Relaxed structures from a DFT study of the reaction Ge (adatom) + Si (top layer) → Ge (top layer) + Si (adatom) (an adatom's exchange into the top layer) on clean Si(001)-2×1, strained by −3.0% in its plane

They can include metastable forms and reference structures, such as a clean host or a free molecule. Learned potentials proposed many of the starting structures, and made any amorphous part.

A slab (GeH32Si112), relaxed in r2SCAN+rVV10 with the first 64 atoms held:
145
Lattice="14.9135 0 0 0 14.9135 0 0 0 25" pbc="T T F"
H 1.864 0.753 6
H 5.593 0.753 6
H 9.321 0.753 6
H 13.049 0.753 6
H 1.864 2.975 6
H 5.593 2.975 6
H 9.321 2.975 6
H 13.049 2.975 6
H 1.864 4.482 6
H 5.593 4.482 6
H 9.321 4.482 6
H 13.049 4.482 6
H 1.864 6.704 6
H 5.593 6.704 6
H 9.321 6.704 6
H 13.049 6.704 6
H 1.864 8.21 6
H 5.593 8.21 6
H 9.321 8.21 6
H 13.049 8.21 6
H 1.864 10.432 6
H 5.593 10.432 6
H 9.321 10.432 6
H 13.049 10.432 6
H 1.864 11.938 6
H 5.593 11.938 6
H 9.321 11.938 6
H 13.049 11.938 6
H 1.864 14.16 6
H 5.593 14.16 6
H 9.321 14.16 6
H 13.049 14.16 6
Si 1.864 1.864 6.993
Si 5.593 1.864 6.993
Si 9.321 1.864 6.993
Si 13.049 1.864 6.993
Si 1.864 5.593 6.993
Si 5.593 5.593 6.993
Si 9.321 5.593 6.993
Si 13.049 5.593 6.993
Si 1.864 9.321 6.993
Si 5.593 9.321 6.993
Si 9.321 9.321 6.993
Si 13.049 9.321 6.993
Si 1.864 13.049 6.993
Si 5.593 13.049 6.993
Si 9.321 13.049 6.993
Si 13.049 13.049 6.993
Si 0 1.864 8.38
Si 3.728 1.864 8.38
Si 7.457 1.864 8.38
Si 11.185 1.864 8.38
Si 0 5.593 8.38
Si 3.728 5.593 8.38
Si 7.457 5.593 8.38
Si 11.185 5.593 8.38
Si 0 9.321 8.38
Si 3.728 9.321 8.38
Si 7.457 9.321 8.38
Si 11.185 9.321 8.38
Si 0 13.049 8.38
Si 3.728 13.049 8.38
Si 7.457 13.049 8.38
Si 11.185 13.049 8.38
Si 7.458 7.466 9.747
Si 3.784 0.002 9.779
Si 7.424 0.005 9.777
Si 11.245 -0.001 9.768
Si 14.907 0.002 9.778
Si 3.738 3.729 9.767
Si 7.403 3.72 9.756
Si 11.193 3.725 9.76
Si 14.846 3.727 9.77
Si 3.781 7.456 9.765
Si 11.244 7.458 9.764
Si 14.893 7.46 9.764
Si 3.747 11.18 9.772
Si 7.395 11.186 9.77
Si 11.207 11.186 9.762
Si 14.867 11.179 9.781
Si 1.895 0.013 11.1
Si 9.34 0.003 11.062
Si 1.831 3.697 11.073
Si 9.293 3.724 11.064
Si 1.881 7.437 11.072
Si 9.346 7.455 11.064
Si 1.855 11.161 11.098
Si 9.303 11.188 11.059
Si 5.576 3.702 11.215
Si 13.004 3.711 11.233
Si 5.639 7.492 11.195
Si 13.073 7.457 11.236
Si 13.021 11.19 11.242
Si 13.078 14.909 11.243
Si 5.606 0.029 11.272
Si 5.563 11.2 11.251
Si 9.315 1.864 12.434
Si 1.772 5.57 12.423
Si 9.294 5.59 12.424
Si 9.331 9.324 12.42
Si 1.875 13.039 12.442
Si 9.324 13.051 12.422
Si 1.892 1.873 12.486
Si 1.897 9.274 12.472
Si 5.647 5.609 12.551
Si 12.998 5.583 12.641
Si 5.551 1.894 12.728
Si 13.049 1.853 12.674
Si 5.62 9.326 12.668
Si 13.037 9.324 12.664
Si 13.056 13.047 12.681
Si 5.593 13.065 12.684
Si 3.674 5.622 13.752
Si 11.098 1.743 13.978
Si 0.078 1.981 13.982
Si 7.533 1.996 13.982
Si 14.909 5.391 13.967
Si 7.507 5.482 13.971
Si 11.069 5.702 13.963
Si 3.702 9.23 14.019
Si 11.096 9.198 13.981
Si 0.069 9.438 13.974
Si 7.561 9.452 13.972
Si 0.098 12.934 13.982
Si 7.551 12.943 13.973
Si 3.651 13.202 14
Si 11.1 13.167 13.975
Si 3.606 1.904 14.082
Si 0.991 0.01 14.735
Si 8.445 0.017 14.722
Si 10.177 3.719 14.716
Si 0.817 7.396 14.676
Si 8.431 7.455 14.71
Si 10.195 11.186 14.718
Si 2.76 11.216 14.752
Si 2.841 3.849 15.203
Si 3.076 7.349 15.305
Si 3.187 0.047 15.51
Si 10.649 -0.001 15.512
Si 0.462 3.714 15.54
Si 7.967 3.744 15.511
Si 10.635 7.444 15.508
Si 0.548 11.178 15.507
Si 7.993 11.197 15.514
Ge 4.405 5.438 16.139

A slab (GeH32Si112), relaxed in r2SCAN+rVV10 with the first 64 atoms held:
145
Lattice="14.9135 0 0 0 14.9135 0 0 0 25" pbc="T T F"
H 1.864 0.753 6
H 5.593 0.753 6
H 9.321 0.753 6
H 13.049 0.753 6
H 1.864 2.975 6
H 5.593 2.975 6
H 9.321 2.975 6
H 13.049 2.975 6
H 1.864 4.482 6
H 5.593 4.482 6
H 9.321 4.482 6
H 13.049 4.482 6
H 1.864 6.704 6
H 5.593 6.704 6
H 9.321 6.704 6
H 13.049 6.704 6
H 1.864 8.21 6
H 5.593 8.21 6
H 9.321 8.21 6
H 13.049 8.21 6
H 1.864 10.432 6
H 5.593 10.432 6
H 9.321 10.432 6
H 13.049 10.432 6
H 1.864 11.938 6
H 5.593 11.938 6
H 9.321 11.938 6
H 13.049 11.938 6
H 1.864 14.16 6
H 5.593 14.16 6
H 9.321 14.16 6
H 13.049 14.16 6
Si 1.864 1.864 6.993
Si 5.593 1.864 6.993
Si 9.321 1.864 6.993
Si 13.049 1.864 6.993
Si 1.864 5.593 6.993
Si 5.593 5.593 6.993
Si 9.321 5.593 6.993
Si 13.049 5.593 6.993
Si 1.864 9.321 6.993
Si 5.593 9.321 6.993
Si 9.321 9.321 6.993
Si 13.049 9.321 6.993
Si 1.864 13.049 6.993
Si 5.593 13.049 6.993
Si 9.321 13.049 6.993
Si 13.049 13.049 6.993
Si 0 1.864 8.38
Si 3.728 1.864 8.38
Si 7.457 1.864 8.38
Si 11.185 1.864 8.38
Si 0 5.593 8.38
Si 3.728 5.593 8.38
Si 7.457 5.593 8.38
Si 11.185 5.593 8.38
Si 0 9.321 8.38
Si 3.728 9.321 8.38
Si 7.457 9.321 8.38
Si 11.185 9.321 8.38
Si 0 13.049 8.38
Si 3.728 13.049 8.38
Si 7.457 13.049 8.38
Si 11.185 13.049 8.38
Si 3.728 7.448 9.747
Si 14.854 0.001 9.769
Si 3.79 3.728 9.77
Si 7.438 3.733 9.772
Si 11.231 3.735 9.781
Si 14.892 3.727 9.762
Si 7.406 7.457 9.765
Si 11.205 7.453 9.765
Si 14.854 7.455 9.764
Si 3.783 11.194 9.755
Si 7.448 11.184 9.768
Si 11.253 11.187 9.77
Si 14.906 11.189 9.76
Si 3.762 14.909 9.777
Si 7.402 14.912 9.779
Si 11.192 14.912 9.777
Si 1.882 3.725 11.06
Si 9.329 3.751 11.097
Si 1.84 7.457 11.064
Si 9.304 7.474 11.074
Si 1.893 11.188 11.064
Si 9.354 11.215 11.073
Si 1.846 14.911 11.063
Si 9.291 14.897 11.1
Si 13.021 0.004 11.243
Si 13.077 3.723 11.241
Si 5.547 7.422 11.195
Si 13.026 7.456 11.237
Si 5.61 11.214 11.215
Si 13.095 11.203 11.233
Si 5.622 3.714 11.25
Si 5.58 14.886 11.272
Si 1.861 1.863 12.424
Si 9.31 1.872 12.44
Si 1.853 5.589 12.42
Si 1.891 9.322 12.424
Si 9.415 9.341 12.424
Si 1.872 13.049 12.432
Si 9.288 5.637 12.474
Si 9.295 13.039 12.488
Si 5.537 9.307 12.551
Si 13.102 9.331 12.641
Si 5.593 1.851 12.684
Si 13.043 1.866 12.68
Si 5.565 5.588 12.667
Si 13.061 5.588 12.664
Si 5.636 13.023 12.728
Si 13.05 13.06 12.674
Si 7.511 9.302 13.751
Si 0.085 1.746 13.976
Si 7.536 1.714 13.998
Si 3.635 1.974 13.975
Si 11.086 1.978 13.981
Si 3.623 5.463 13.97
Si 11.117 5.472 13.976
Si 0.088 5.713 13.981
Si 7.481 5.686 14.021
Si 0.117 9.211 13.964
Si 3.679 9.433 13.973
Si 11.191 9.522 13.967
Si 3.654 12.922 13.98
Si 11.108 12.929 13.984
Si 0.089 13.169 13.977
Si 7.58 13.017 14.084
Si 0.989 3.726 14.721
Si 2.753 7.46 14.71
Si 10.374 7.517 14.674
Si 1.011 11.193 14.715
Si 2.741 14.901 14.723
Si 10.196 14.902 14.737
Si 8.426 3.702 14.753
Si 8.346 11.069 15.203
Si 8.112 7.57 15.296
Si 0.538 0 15.51
Si 3.191 3.721 15.516
Si 10.637 3.732 15.509
Si 0.549 7.468 15.509
Si 3.219 11.173 15.51
Si 10.727 11.197 15.545
Si 8 14.871 15.513
Ge 6.787 9.474 16.143

A slab (GeH32Si112), relaxed in r2SCAN+rVV10 with the first 64 atoms held:
145
Lattice="14.9135 0 0 0 14.9135 0 0 0 25" pbc="T T F"
H 1.864 0.753 6
H 5.593 0.753 6
H 9.321 0.753 6
H 13.049 0.753 6
H 1.864 2.975 6
H 5.593 2.975 6
H 9.321 2.975 6
H 13.049 2.975 6
H 1.864 4.482 6
H 5.593 4.482 6
H 9.321 4.482 6
H 13.049 4.482 6
H 1.864 6.704 6
H 5.593 6.704 6
H 9.321 6.704 6
H 13.049 6.704 6
H 1.864 8.21 6
H 5.593 8.21 6
H 9.321 8.21 6
H 13.049 8.21 6
H 1.864 10.432 6
H 5.593 10.432 6
H 9.321 10.432 6
H 13.049 10.432 6
H 1.864 11.938 6
H 5.593 11.938 6
H 9.321 11.938 6
H 13.049 11.938 6
H 1.864 14.16 6
H 5.593 14.16 6
H 9.321 14.16 6
H 13.049 14.16 6
Si 1.864 1.864 6.993
Si 5.593 1.864 6.993
Si 9.321 1.864 6.993
Si 13.049 1.864 6.993
Si 1.864 5.593 6.993
Si 5.593 5.593 6.993
Si 9.321 5.593 6.993
Si 13.049 5.593 6.993
Si 1.864 9.321 6.993
Si 5.593 9.321 6.993
Si 9.321 9.321 6.993
Si 13.049 9.321 6.993
Si 1.864 13.049 6.993
Si 5.593 13.049 6.993
Si 9.321 13.049 6.993
Si 13.049 13.049 6.993
Si 0 1.864 8.38
Si 3.728 1.864 8.38
Si 7.457 1.864 8.38
Si 11.185 1.864 8.38
Si 0 5.593 8.38
Si 3.728 5.593 8.38
Si 7.457 5.593 8.38
Si 11.185 5.593 8.38
Si 0 9.321 8.38
Si 3.728 9.321 8.38
Si 7.457 9.321 8.38
Si 11.185 9.321 8.38
Si 0 13.049 8.38
Si 3.728 13.049 8.38
Si 7.457 13.049 8.38
Si 11.185 13.049 8.38
Si 3.784 0.002 9.767
Si 7.437 0.002 9.762
Si 11.248 0.001 9.769
Si 3.76 3.73 9.772
Si 7.404 3.729 9.777
Si 11.2 3.728 9.772
Si 14.86 3.725 9.764
Si 3.778 7.452 9.758
Si 7.438 7.457 9.763
Si 11.236 7.46 9.774
Si 14.895 7.454 9.758
Si 3.743 11.188 9.765
Si 7.404 11.185 9.772
Si 11.209 11.184 9.766
Si 14.848 11.187 9.77
Si 14.885 14.91 9.771
Si 9.342 0.008 11.056
Si 1.849 3.726 11.062
Si 9.298 3.737 11.09
Si 1.883 7.454 11.061
Si 9.332 7.478 11.078
Si 1.838 11.185 11.064
Si 9.307 11.181 11.07
Si 1.882 14.911 11.062
Si 5.618 0.015 11.237
Si 13.03 3.71 11.234
Si 5.609 7.435 11.218
Si 13.083 7.443 11.229
Si 5.565 11.191 11.236
Si 5.578 3.739 11.263
Si 13.02 11.181 11.253
Si 13.069 14.893 11.262
Si 1.87 1.862 12.424
Si 9.334 1.86 12.446
Si 1.878 5.591 12.425
Si 9.336 5.618 12.442
Si 1.855 9.318 12.422
Si 1.854 13.049 12.43
Si 9.355 13.052 12.405
Si 9.348 9.336 12.456
Si 13.074 5.573 12.648
Si 5.546 9.299 12.62
Si 5.603 1.869 12.687
Si 13.054 1.853 12.676
Si 5.619 5.609 12.698
Si 13.054 9.298 12.657
Si 13.018 13.032 12.712
Si 5.569 13.064 12.659
Si 7.481 9.41 13.909
Si 7.556 13.091 13.904
Si 3.644 1.747 13.977
Si 11.116 1.722 14
Si 0.095 1.975 13.974
Si 7.55 2.033 14.001
Si 0.098 5.466 13.969
Si 7.581 5.578 14.012
Si 3.653 5.716 13.98
Si 11.14 5.694 13.951
Si 3.63 9.196 13.968
Si 11.121 9.202 13.968
Si 0.08 9.429 13.971
Si 0.076 12.923 13.986
Si 11.037 13.115 14.009
Si 3.633 13.175 13.981
Si 2.745 3.733 14.718
Si 10.233 3.722 14.713
Si 0.992 7.451 14.714
Si 2.74 11.183 14.713
Si 0.989 14.904 14.724
Si 8.514 0.089 14.757
Si 8.531 7.551 14.805
Si 10.575 11.125 15.172
Si 7.997 11.231 15.215
Si 3.193 0.005 15.52
Si 0.542 3.723 15.509
Si 8.033 3.791 15.499
Si 10.779 7.441 15.521
Si 3.194 7.458 15.516
Si 0.539 11.171 15.51
Si 10.707 14.889 15.55
Ge 9.267 10.061 16.854

A slab (GeH32Si112), relaxed in r2SCAN+rVV10 with the first 64 atoms held:
145
Lattice="14.9135 0 0 0 14.9135 0 0 0 25" pbc="T T F"
H 1.864 0.753 6
H 5.593 0.753 6
H 9.321 0.753 6
H 13.049 0.753 6
H 1.864 2.975 6
H 5.593 2.975 6
H 9.321 2.975 6
H 13.049 2.975 6
H 1.864 4.482 6
H 5.593 4.482 6
H 9.321 4.482 6
H 13.049 4.482 6
H 1.864 6.704 6
H 5.593 6.704 6
H 9.321 6.704 6
H 13.049 6.704 6
H 1.864 8.21 6
H 5.593 8.21 6
H 9.321 8.21 6
H 13.049 8.21 6
H 1.864 10.432 6
H 5.593 10.432 6
H 9.321 10.432 6
H 13.049 10.432 6
H 1.864 11.938 6
H 5.593 11.938 6
H 9.321 11.938 6
H 13.049 11.938 6
H 1.864 14.16 6
H 5.593 14.16 6
H 9.321 14.16 6
H 13.049 14.16 6
Si 1.864 1.864 6.993
Si 5.593 1.864 6.993
Si 9.321 1.864 6.993
Si 13.049 1.864 6.993
Si 1.864 5.593 6.993
Si 5.593 5.593 6.993
Si 9.321 5.593 6.993
Si 13.049 5.593 6.993
Si 1.864 9.321 6.993
Si 5.593 9.321 6.993
Si 9.321 9.321 6.993
Si 13.049 9.321 6.993
Si 1.864 13.049 6.993
Si 5.593 13.049 6.993
Si 9.321 13.049 6.993
Si 13.049 13.049 6.993
Si 0 1.864 8.38
Si 3.728 1.864 8.38
Si 7.457 1.864 8.38
Si 11.185 1.864 8.38
Si 0 5.593 8.38
Si 3.728 5.593 8.38
Si 7.457 5.593 8.38
Si 11.185 5.593 8.38
Si 0 9.321 8.38
Si 3.728 9.321 8.38
Si 7.457 9.321 8.38
Si 11.185 9.321 8.38
Si 0 13.049 8.38
Si 3.728 13.049 8.38
Si 7.457 13.049 8.38
Si 11.185 13.049 8.38
Si 3.756 0.003 9.771
Si 7.394 -0.001 9.769
Si 3.794 3.727 9.77
Si 7.433 3.73 9.766
Si 11.238 3.728 9.772
Si 14.898 3.726 9.765
Si 3.747 7.459 9.758
Si 7.406 7.454 9.774
Si 11.203 7.457 9.764
Si 14.864 7.462 9.759
Si 3.782 11.188 9.764
Si 7.442 11.185 9.772
Si 11.238 11.184 9.777
Si 14.883 11.183 9.772
Si 11.205 14.911 9.762
Si 14.857 14.911 9.767
Si 1.846 0.002 11.063
Si 1.89 3.727 11.064
Si 9.335 3.731 11.07
Si 9.309 7.436 11.079
Si 1.846 7.459 11.061
Si 1.88 11.187 11.062
Si 9.343 11.175 11.09
Si 9.3 14.905 11.056
Si 13.077 3.723 11.236
Si 5.559 7.47 11.229
Si 13.033 7.479 11.218
Si 5.613 11.202 11.234
Si 13.023 14.901 11.238
Si 5.572 0.02 11.26
Si 5.621 3.733 11.253
Si 13.065 11.177 11.261
Si 1.873 1.864 12.431
Si 9.287 1.861 12.406
Si 1.874 5.595 12.422
Si 1.851 9.322 12.425
Si 9.305 9.295 12.445
Si 1.858 13.051 12.424
Si 9.308 13.052 12.443
Si 9.297 5.577 12.456
Si 13.096 5.615 12.621
Si 5.569 9.339 12.65
Si 5.622 1.88 12.71
Si 13.071 1.851 12.662
Si 5.59 5.615 12.657
Si 13.026 9.307 12.696
Si 13.039 13.047 12.686
Si 5.588 13.06 12.675
Si 11.084 1.835 13.909
Si 11.163 5.511 13.914
Si 0.095 1.739 13.982
Si 7.601 1.792 14.007
Si 3.651 1.992 13.986
Si 3.649 5.486 13.97
Si 0.098 5.718 13.968
Si 7.524 5.706 13.968
Si 0.077 9.198 13.98
Si 7.501 9.213 13.958
Si 11.066 9.349 14.011
Si 3.631 9.449 13.97
Si 3.634 12.94 13.973
Si 11.09 12.888 13.999
Si 0.084 13.167 13.978
Si 7.527 13.187 13.996
Si 2.74 0.011 14.724
Si 0.989 3.731 14.713
Si 2.737 7.464 14.714
Si 0.985 11.182 14.718
Si 8.411 11.187 14.711
Si 10.117 7.378 14.794
Si 10.126 14.833 14.755
Si 10.649 3.693 15.229
Si 8.057 3.78 15.17
Si 7.933 0.02 15.548
Si 3.19 3.743 15.51
Si 0.536 7.456 15.516
Si 7.874 7.463 15.526
Si 10.611 11.132 15.502
Si 3.187 11.192 15.509
Si 0.536 14.909 15.52
Ge 9.348 4.854 16.854

A slab (GeH32Si112), relaxed in r2SCAN+rVV10 with the first 64 atoms held:
145
Lattice="14.9135 0 0 0 14.9135 0 0 0 25" pbc="T T F"
H 1.864 0.753 6
H 5.593 0.753 6
H 9.321 0.753 6
H 13.049 0.753 6
H 1.864 2.975 6
H 5.593 2.975 6
H 9.321 2.975 6
H 13.049 2.975 6
H 1.864 4.482 6
H 5.593 4.482 6
H 9.321 4.482 6
H 13.049 4.482 6
H 1.864 6.704 6
H 5.593 6.704 6
H 9.321 6.704 6
H 13.049 6.704 6
H 1.864 8.21 6
H 5.593 8.21 6
H 9.321 8.21 6
H 13.049 8.21 6
H 1.864 10.432 6
H 5.593 10.432 6
H 9.321 10.432 6
H 13.049 10.432 6
H 1.864 11.938 6
H 5.593 11.938 6
H 9.321 11.938 6
H 13.049 11.938 6
H 1.864 14.16 6
H 5.593 14.16 6
H 9.321 14.16 6
H 13.049 14.16 6
Si 1.864 1.864 6.993
Si 5.593 1.864 6.993
Si 9.321 1.864 6.993
Si 13.049 1.864 6.993
Si 1.864 5.593 6.993
Si 5.593 5.593 6.993
Si 9.321 5.593 6.993
Si 13.049 5.593 6.993
Si 1.864 9.321 6.993
Si 5.593 9.321 6.993
Si 9.321 9.321 6.993
Si 13.049 9.321 6.993
Si 1.864 13.049 6.993
Si 5.593 13.049 6.993
Si 9.321 13.049 6.993
Si 13.049 13.049 6.993
Si 0 1.864 8.38
Si 3.728 1.864 8.38
Si 7.457 1.864 8.38
Si 11.185 1.864 8.38
Si 0 5.593 8.38
Si 3.728 5.593 8.38
Si 7.457 5.593 8.38
Si 11.185 5.593 8.38
Si 0 9.321 8.38
Si 3.728 9.321 8.38
Si 7.457 9.321 8.38
Si 11.185 9.321 8.38
Si 0 13.049 8.38
Si 3.728 13.049 8.38
Si 7.457 13.049 8.38
Si 11.185 13.049 8.38
Si 3.78 -0.001 9.774
Si 7.44 0 9.765
Si 11.242 0.003 9.764
Si 3.744 3.728 9.767
Si 7.393 3.729 9.771
Si 11.206 3.728 9.768
Si 14.853 3.729 9.772
Si 3.78 7.457 9.774
Si 7.439 7.457 9.765
Si 11.241 7.453 9.764
Si 14.912 7.46 9.774
Si 3.757 11.185 9.757
Si 7.395 11.185 9.77
Si 11.199 11.185 9.763
Si 14.842 11.185 9.764
Si -0.001 14.91 9.774
Si 1.844 11.184 11.035
Si 1.841 3.728 11.07
Si 9.298 3.727 11.063
Si 1.896 7.485 11.106
Si 9.343 7.456 11.067
Si 9.296 11.184 11.065
Si 1.896 14.885 11.106
Si 9.344 14.912 11.067
Si 5.618 0.007 11.237
Si 13.079 0.016 11.225
Si 5.559 3.728 11.25
Si 13.077 7.44 11.225
Si 5.618 7.45 11.238
Si 5.563 11.185 11.249
Si 13.011 11.186 11.241
Si 13.021 3.729 11.252
Si 1.866 1.861 12.437
Si 9.321 1.864 12.427
Si 1.866 5.595 12.436
Si 9.321 5.591 12.426
Si 9.312 9.322 12.43
Si 9.313 13.046 12.431
Si 1.872 9.378 12.454
Si 1.872 12.991 12.453
Si 13.03 9.298 12.64
Si 13.032 13.073 12.642
Si 5.591 1.863 12.679
Si 13.055 1.863 12.681
Si 5.59 5.593 12.679
Si 13.054 5.594 12.681
Si 5.576 9.312 12.667
Si 5.576 13.06 12.667
Si 0.055 9.431 13.937
Si 0.058 12.936 13.939
Si 3.642 1.743 13.987
Si 11.097 1.747 13.978
Si 0.092 1.977 13.992
Si 7.544 1.983 13.977
Si 0.093 5.478 13.991
Si 7.544 5.472 13.977
Si 3.641 5.716 13.987
Si 11.097 5.713 13.977
Si 11.103 9.193 13.967
Si 3.628 9.3 14.01
Si 7.528 9.435 13.973
Si 7.529 12.934 13.974
Si 3.628 13.071 14.007
Si 11.104 13.182 13.969
Si 8.442 -0.001 14.719
Si 2.742 3.73 14.743
Si 10.196 3.73 14.722
Si 0.991 7.468 14.723
Si 8.439 7.457 14.719
Si 10.239 11.188 14.703
Si 0.992 14.901 14.724
Si 2.461 11.184 15.299
Si 10.645 0.003 15.514
Si 0.537 3.728 15.524
Si 7.993 3.727 15.515
Si 3.192 7.496 15.483
Si 10.643 7.458 15.512
Si 0.15 11.183 15.533
Ge 4.7 11.189 15.545
Si 8.019 11.185 15.496
Si 3.193 14.875 15.48

A slab (GeH32Si112), relaxed in r2SCAN+rVV10 with the first 64 atoms held:
145
Lattice="14.9135 0 0 0 14.9135 0 0 0 22.5" pbc="T T F"
H 1.864 0.753 6
H 5.593 0.753 6
H 9.321 0.753 6
H 13.049 0.753 6
H 1.864 2.975 6
H 5.593 2.975 6
H 9.321 2.975 6
H 13.049 2.975 6
H 1.864 4.482 6
H 5.593 4.482 6
H 9.321 4.482 6
H 13.049 4.482 6
H 1.864 6.704 6
H 5.593 6.704 6
H 9.321 6.704 6
H 13.049 6.704 6
H 1.864 8.21 6
H 5.593 8.21 6
H 9.321 8.21 6
H 13.049 8.21 6
H 1.864 10.432 6
H 5.593 10.432 6
H 9.321 10.432 6
H 13.049 10.432 6
H 1.864 11.938 6
H 5.593 11.938 6
H 9.321 11.938 6
H 13.049 11.938 6
H 1.864 14.16 6
H 5.593 14.16 6
H 9.321 14.16 6
H 13.049 14.16 6
Si 1.864 1.864 6.993
Si 5.593 1.864 6.993
Si 9.321 1.864 6.993
Si 13.049 1.864 6.993
Si 1.864 5.593 6.993
Si 5.593 5.593 6.993
Si 9.321 5.593 6.993
Si 13.049 5.593 6.993
Si 1.864 9.321 6.993
Si 5.593 9.321 6.993
Si 9.321 9.321 6.993
Si 13.049 9.321 6.993
Si 1.864 13.049 6.993
Si 5.593 13.049 6.993
Si 9.321 13.049 6.993
Si 13.049 13.049 6.993
Si 0 1.864 8.38
Si 3.728 1.864 8.38
Si 7.457 1.864 8.38
Si 11.185 1.864 8.38
Si 0 5.593 8.38
Si 3.728 5.593 8.38
Si 7.457 5.593 8.38
Si 11.185 5.593 8.38
Si 0 9.321 8.38
Si 3.728 9.321 8.38
Si 7.457 9.321 8.38
Si 11.185 9.321 8.38
Si 0 13.049 8.38
Si 3.728 13.049 8.38
Si 7.457 13.049 8.38
Si 11.185 13.049 8.38
Si 7.458 7.466 9.746
Si 3.785 0.002 9.779
Si 7.424 0.005 9.777
Si 11.246 -0.001 9.768
Si 14.908 0.002 9.778
Si 3.738 3.729 9.767
Si 7.402 3.72 9.756
Si 11.193 3.725 9.761
Si 14.845 3.727 9.77
Si 3.781 7.456 9.765
Si 11.244 7.458 9.764
Si 14.893 7.46 9.764
Si 3.748 11.18 9.772
Si 7.396 11.186 9.77
Si 11.208 11.186 9.762
Si 14.867 11.179 9.781
Si 1.896 0.013 11.1
Si 9.341 0.003 11.062
Si 1.83 3.697 11.072
Si 9.292 3.722 11.065
Si 1.88 7.437 11.072
Si 9.346 7.455 11.064
Si 1.856 11.163 11.098
Si 9.304 11.187 11.059
Si 5.575 3.703 11.216
Si 13.004 3.71 11.234
Si 5.639 7.494 11.195
Si 13.073 7.456 11.237
Si 13.022 11.189 11.242
Si 13.079 14.908 11.243
Si 5.606 0.03 11.272
Si 5.564 11.201 11.251
Si 9.315 1.862 12.437
Si 1.77 5.57 12.423
Si 9.294 5.59 12.423
Si 9.332 9.324 12.422
Si 1.877 13.04 12.444
Si 9.326 13.05 12.42
Si 1.892 1.873 12.485
Si 1.898 9.274 12.47
Si 5.646 5.611 12.551
Si 12.998 5.582 12.642
Si 5.551 1.894 12.729
Si 13.049 1.852 12.674
Si 5.621 9.327 12.668
Si 13.038 9.323 12.664
Si 13.057 13.046 12.681
Si 5.593 13.066 12.684
Si 3.672 5.625 13.752
Si 11.099 1.74 13.981
Si 0.079 1.978 13.981
Si 7.531 1.999 13.985
Si 14.908 5.387 13.969
Si 7.507 5.486 13.97
Si 11.068 5.699 13.962
Si 3.702 9.232 14.018
Si 11.098 9.196 13.982
Si 0.072 9.435 13.972
Si 7.562 9.457 13.974
Si 0.098 12.93 13.983
Si 7.554 12.946 13.97
Si 3.653 13.204 14.003
Si 11.1 13.164 13.973
Si 3.605 1.904 14.081
Si 0.992 0.006 14.735
Si 8.447 0.02 14.721
Si 10.178 3.717 14.717
Si 0.819 7.392 14.674
Si 8.432 7.459 14.709
Si 10.198 11.184 14.721
Si 2.763 11.217 14.755
Si 2.839 3.849 15.202
Si 3.078 7.351 15.307
Si 3.188 0.049 15.512
Si 0.461 3.71 15.542
Si 7.968 3.749 15.511
Si 10.636 7.441 15.508
Si 0.55 11.174 15.507
Si 7.995 11.201 15.515
Si 10.65 14.908 15.513
Ge 4.407 5.435 16.137
